Relaxed crystal structures

Bi2NiMnO6 (P21/c), relaxed in r2SCAN:
{"group": "P2_1/n", "cell": {"a": 5.356, "b": 5.59, "c": 7.679, "beta": 89.81}, "sites": [["Bi", "4e", 0.9926, 0.0547, 0.2447], ["Ni", "2c", 0, 0.5, 0], ["Mn", "2b", 0.5, 0, 0], ["O", "4e", 0.0843, 0.4735, 0.2581], ["O", "4e", 0.6937, 0.2819, 0.0451], ["O", "4e", 0.7062, 0.3088, 0.4648]]}

Bi2CoFeO6 (P4mm), relaxed in r2SCAN:
{"group": "P4mm", "cell": {"a": 5.253, "c": 4.756}, "sites": [["Bi", "2c", 0.5, 0, 0], ["Fe", "1a", 0, 0, 0.5758], ["Co", "1b", 0.5, 0.5, 0.5669], ["O", "1a", 0, 0, 0.1937], ["O", "1b", 0.5, 0.5, 0.1991], ["O", "4d", 0.2513, 0.2513, 0.7207]]}

Bi4Co3MnO12 (P4mm), relaxed in r2SCAN:
{"group": "P4mm", "cell": {"a": 7.446, "c": 4.639}, "sites": [["Bi", "4d", 0.2505, 0.2505, 0], ["Mn", "1a", 0, 0, 0.5973], ["Co", "1b", 0.5, 0.5, 0.5683], ["Co", "2c", 0.5, 0, 0.5608], ["O", "1a", 0, 0, 0.1976], ["O", "1b", 0.5, 0.5, 0.1912], ["O", "2c", 0.5, 0, 0.1812], ["O", "4e", 0.2476, 0, 0.7086], ["O", "4f", 0.2496, 0.5, 0.717]]}

Bi4Co3MnO12 (P1), relaxed in r2SCAN:
{"group": "P1", "cell": {"a": 5.477, "b": 5.506, "c": 7.78, "alpha": 90.07, "beta": 89.84, "gamma": 91.49}, "sites": [["Bi", "1a", 0, 0.59, 0.295], ["Bi", "1a", 0.5006, 0.0939, 0.2855], ["Bi", "1a", 0.0026, 0.5901, 0.7799], ["Bi", "1a", 0.4974, 0.101, 0.7859], ["Mn", "1a", -0.0014, 0.0312, 0.0103], ["Co", "1a", 0.4999, 0.5523, 0.016], ["Co", "1a", -0.0027, 0.0469, 0.5153], ["Co", "1a", 0.501, 0.5332, 0.5095], ["O", "1a", 0.2248, 0.2922, 0.9653], ["O", "1a", 0.7167, 0.2208, 0.0301], ["O", "1a", 0.065, 0.013, 0.2477], ["O", "1a", 0.8059, 0.7379, 0.0321], ["O", "1a", 0.2634, 0.8122, 0.9622], ["O", "1a", 0.4393, 0.4984, 0.265], ["O", "1a", 0.2897, 0.2438, 0.5304], ["O", "1a", 0.7609, 0.3073, 0.4662], ["O", "1a", 0.9358, 0.0008, 0.7662], ["O", "1a", 0.7344, 0.7953, 0.465], ["O", "1a", 0.2162, 0.7305, 0.5288], ["O", "1a", 0.5645, 0.51, 0.7531]]}

Bi4Co3MnO12 (P1), relaxed in r2SCAN:
{"group": "P1", "cell": {"a": 5.299, "b": 5.307, "c": 9.15, "alpha": 90.56, "beta": 90.33, "gamma": 89.53}, "sites": [["Bi", "1a", 0, 0.565, 0], ["Bi", "1a", 0.466, 0.0925, 0.0054], ["Bi", "1a", -0.0315, 0.5543, 0.4942], ["Bi", "1a", 0.4748, 0.0577, 0.4959], ["Co", "1a", -0.0272, 0.049, 0.2764], ["Co", "1a", 0.4679, 0.5511, 0.2858], ["Mn", "1a", -0.0369, 0.0467, 0.8036], ["Co", "1a", 0.4775, 0.5566, 0.7744], ["O", "1a", -0.01, 1.048, 0.081], ["O", "1a", 0.4223, 0.5, 0.0815], ["O", "1a", 0.2145, 0.2934, 0.357], ["O", "1a", 0.7229, 0.2945, 0.3525], ["O", "1a", 0.7238, 0.8044, 0.3505], ["O", "1a", 0.2161, 0.8036, 0.356], ["O", "1a", 0.9598, 1.0473, 0.6145], ["O", "1a", 0.4788, 0.5401, 0.5843], ["O", "1a", 0.2136, 0.2976, 0.8458], ["O", "1a", 0.7204, 0.2953, 0.8527], ["O", "1a", 0.7293, 0.8032, 0.849], ["O", "1a", 0.2186, 0.8051, 0.8491]]}

Bi3CoRu3O13 (Cm), relaxed in r2SCAN:
{"group": "Cm", "cell": {"a": 12.155, "b": 7.201, "c": 7.08, "beta": 124.25}, "sites": [["Bi", "2a", 0, 0, 0], ["Bi", "4b", 0.2377, 0.2522, 0.5105], ["Co", "2a", 0.4923, 0, 0.9827], ["Ru", "2a", 0.4875, 0, 0.4835], ["Ru", "4b", 0.2414, 0.2515, 0.9929], ["O", "2a", 0.16, 0, 0.9229], ["O", "2a", 0.4203, 0, 0.6707], ["O", "2a", 0.5733, 0, 0.3114], ["O", "2a", 0.8151, 0, 0.0523], ["O", "2a", 0.856, 0, 0.6329], ["O", "4b", 0.1081, 0.3024, 0.0493], ["O", "4b", 0.1243, 0.308, 0.6635], ["O", "4b", 0.3637, 0.1891, 0.3029], ["O", "4b", 0.3673, 0.1984, 0.9024]]}

Bi3CoOs3O13 (Cm), relaxed in r2SCAN:
{"group": "Cm", "cell": {"a": 12.265, "b": 7.21, "c": 7.134, "beta": 124.52}, "sites": [["Bi", "2a", 0, 0, 0], ["Bi", "4b", 0.2373, 0.2507, 0.5076], ["Co", "2a", 0.4905, 0, 0.98], ["Os", "2a", 0.4876, 0, 0.4812], ["Os", "4b", 0.2397, 0.2512, 0.9882], ["O", "2a", 0.1579, 0, 0.9174], ["O", "2a", 0.4178, 0, 0.665], ["O", "2a", 0.5722, 0, 0.3106], ["O", "2a", 0.8134, 0, 0.0497], ["O", "2a", 0.8543, 0, 0.632], ["O", "4b", 0.1067, 0.3006, 0.0447], ["O", "4b", 0.1231, 0.3072, 0.6604], ["O", "4b", 0.3634, 0.1867, 0.2949], ["O", "4b", 0.3646, 0.1987, 0.8993]]}

Bi2Mn2Ru3O13 (Cm), relaxed in r2SCAN:
{"group": "Cm", "cell": {"a": 12.286, "b": 7.158, "c": 7.102, "beta": 124.73}, "sites": [["Mn", "2a", 0.995, 0, 0.985], ["Bi", "4b", 0.2063, 0.2538, 0.5737], ["Ru", "2a", 0.4729, 0, 1.0517], ["Mn", "2a", 0.4695, 0, 0.5574], ["Ru", "4b", 0.2287, 0.2525, 1.0696], ["O", "2a", 0.1566, 0, 0.9787], ["O", "2a", 0.397, 0, 0.7275], ["O", "2a", 0.5495, 0, 0.385], ["O", "2a", 0.7766, 0, 0.137], ["O", "2a", 0.8226, 0, 0.6772], ["O", "4b", 0.0877, 0.2758, 0.1227], ["O", "4b", 0.1005, 0.3135, 0.7358], ["O", "4b", 0.3514, 0.1841, 0.374], ["O", "4b", 0.3445, 0.207, 0.9654]]}

Bi4Co3TcO12 (Pmm2), relaxed in r2SCAN:
{"group": "Pmm2", "cell": {"a": 7.308, "b": 7.658, "c": 4.83}, "sites": [["Bi", "4i", 0.2404, 0.2288, 0], ["Co", "1a", 0, 0, 0.4433], ["Co", "1b", 0, 0.5, 0.4233], ["Co", "1c", 0.5, 0, 0.4441], ["Tc", "1d", 0.5, 0.5, 0.4192], ["O", "1a", 0, 0, 0.8393], ["O", "1b", 0, 0.5, 0.7818], ["O", "1c", 0.5, 0, 0.8318], ["O", "1d", 0.5, 0.5, 0.7709], ["O", "2e", 0.2506, 0, 0.2836], ["O", "2f", 0.2604, 0.5, 0.2501], ["O", "2g", 0, 0.26, 0.2795], ["O", "2h", 0.5, 0.2628, 0.2749]]}

Bi2FeOs3O14 (C2/m), relaxed in r2SCAN:
{"group": "C2/m", "cell": {"a": 12.375, "b": 7.2, "c": 7.088, "beta": 124.51}, "sites": [["Bi", "4f", 0.25, 0.25, 0.5], ["Fe", "2b", 0, 0.5, 0], ["Os", "2d", 0, 0.5, 0.5], ["Os", "4e", 0.25, 0.25, 0], ["O", "4i", 0.1976, 0, 0.9523], ["O", "4i", 0.4306, 0, 0.6796], ["O", "4i", 0.8573, 0, 0.6172], ["O", "8j", 0.1367, 0.3099, 0.0847], ["O", "8j", 0.1281, 0.3072, 0.6727]]}
